Relaxed surfaces of NaGeAl2As (P3m1)

Miller indices refer to the conventional cell with roughly a = 4.1 Å, c = 7.3 Å. A slab's termination, or an adsorbate's site, needn't be the most stable one. Unless it was free, the lattice is the bulk crystal's, which may come from another functional.

A (0001) slab (8 Al, 4 As, 4 Ge and 4 Na atoms), relaxed in r2SCAN+rVV10 with the first 10 atoms held:
20
Lattice="4.0918 0 0 0 7.0872 0 0 0 29.6536" pbc="T T F"
Al 0 2.362 11.87
Al 2.046 5.906 11.87
As 2.046 1.181 12.788
As 0 4.725 12.788
Na 0 0 14.827
Na 2.046 3.544 14.827
Ge 0 2.362 16.76
Ge 2.046 5.906 16.76
Al 2.046 1.181 17.447
Al 0 4.725 17.447
Na 0 0.01 7.735
Ge 0 2.367 9.325
Ge 2.046 5.899 9.345
Al 0 4.696 9.968
Al 2.046 1.209 10.057
Al 0 2.327 19.277
Al 2.046 5.936 19.309
As 2.046 1.17 20.228
As 0 4.732 20.214
Na 2.046 3.537 21.799

A (11-20) slab (12 Al, 6 As, 6 Ge and 6 Na atoms), relaxed in r2SCAN+rVV10:
30
Lattice="7.0872 0 0 0 7.4168 0 0 0 25.0495" pbc="T T F"
Ge 2.223 2.148 7.059
Na 7.073 0.003 7.402
As 4.782 5.28 7.411
Al 2.448 4.51 7.626
Al 4.525 2.833 7.652
Na 3.571 7.412 9.327
Ge 5.972 1.921 9.423
Al 1.258 2.65 9.368
Al 5.909 4.5 9.49
As 1.152 5.446 9.517
Na 0.001 0.005 11.532
Ge 2.379 1.923 11.469
Al 4.747 2.612 11.5
Al 2.378 4.452 11.499
As 4.735 5.35 11.539
Na 3.545 0.005 13.517
As 1.192 5.35 13.511
Ge 5.923 1.923 13.581
Al 1.203 2.612 13.55
Al 5.922 4.452 13.551
As 4.696 5.446 15.532
Ge 2.429 1.921 15.627
Al 2.366 4.5 15.559
Al 4.802 2.65 15.682
Na 0.028 7.412 15.722
Al 0.981 2.833 17.398
Al 5.992 4.51 17.423
Na 3.529 0.003 17.648
As 1.239 5.28 17.638
Ge 5.767 2.148 17.99

A (0001) slab (4 Al, 2 As, 2 Ge and 2 Na atoms), relaxed in r2SCAN+rVV10 with the first 4 atoms held:
10
Lattice="4.0918 0 0 -2.0459 3.5436 0 0 0 27.6151" pbc="T T F"
Al 0 2.362 11.87
As 2.046 1.181 12.788
Na 0 0 14.827
Ge 0 2.362 16.76
Na 0 0 7.579
Ge 0 2.362 9.337
Al 2.046 1.181 10.087
Al 2.046 1.181 17.613
Al 0 2.362 19.398
As 2.046 1.181 20.225

A (01-11) slab (10 Al, 5 As, 5 Ge and 5 Na atoms), relaxed in r2SCAN+rVV10 with the first 9 atoms held:
25
Lattice="4.0918 0 0 -2.0459 8.2199 0 0 0 29.469" pbc="T T F"
Ge 0 3.809 11.697
Al 2.046 4.937 12.467
Al 2.046 7.617 13.805
As 2.046 0.734 14.475
Na 0 3.083 14.662
Ge 2.046 5.336 14.894
Al 0 6.465 15.664
Al 2.046 0.925 17.002
As 0 2.262 17.672
Al 2.046 4.674 7.736
Na 0 0.137 8.095
As 0 6.043 8.101
Ge 2.046 2.348 8.184
Al 0 3.355 9.247
Al 0 6.099 10.621
As 2.046 7.434 11.295
Na 2.046 1.578 11.36
Na 2.046 4.612 17.872
Ge 0 6.89 18.15
Al 2.046 8.047 18.93
Al 0 2.555 20.124
As 2.046 3.77 20.928
Na 0 6.105 21.107
Ge 0 0.215 21.463
Al 2.046 1.478 21.745

A (01-12) slab (24 Al, 12 As, 12 Ge and 12 Na atoms), relaxed in r2SCAN+rVV10 with the first 30 atoms held:
60
Lattice="8.1836 0 0 0 10.2586 0 0 0 30.1919" pbc="T T F"
Ge 2.046 7.132 12.052
Ge 6.138 7.132 12.052
Al 0 8.445 12.432
Al 4.092 8.445 12.432
Na 0 4.918 12.534
Na 4.092 4.918 12.534
Al 0 1.149 12.868
Al 4.092 1.149 12.868
As 2.046 2.628 13.088
As 6.138 2.628 13.088
Ge 0 9.58 14.614
Ge 4.092 9.58 14.614
Al 2.046 0.634 14.994
Al 6.138 0.634 14.994
Na 2.046 7.367 15.096
Na 6.138 7.367 15.096
Al 2.046 3.597 15.43
Al 6.138 3.597 15.43
As 0 5.077 15.65
As 4.092 5.077 15.65
Ge 2.046 1.77 17.176
Ge 6.138 1.77 17.176
Al 0 3.082 17.556
Al 4.092 3.082 17.556
Na 0 9.815 17.658
Na 4.092 9.815 17.658
Al 0 6.045 17.992
Al 4.092 6.045 17.992
As 2.046 7.525 18.212
As 6.138 7.525 18.212
Na 0 10.136 7.576
Al 4.092 6.726 8.043
As 2.028 8.086 7.951
As 6.155 8.086 7.951
Al 0 6.639 8.076
Ge 0 4.553 9.226
Ge 4.092 4.63 9.165
Al 2.04 5.887 9.895
Al 6.143 5.887 9.895
Na 2.105 2.505 9.972
Na 6.079 2.505 9.972
Al 2.057 8.958 10.31
Al 6.126 8.958 10.31
As 0 0.198 10.537
As 4.092 0.184 10.544
Ge 0 4.258 19.794
Ge 4.092 4.26 19.798
Na 2.084 1.99 20.184
Na 6.1 1.99 20.184
Al 2.063 5.607 20.188
Al 6.121 5.607 20.188
Al 2.034 8.603 20.437
Al 6.15 8.603 20.437
As 4.092 9.988 20.823
As 0 10.057 20.767
Al 4.092 8.05 22.301
Al 0 8.139 22.272
Ge 2.035 6.815 22.437
Ge 6.149 6.815 22.437
Na 0 4.76 22.732
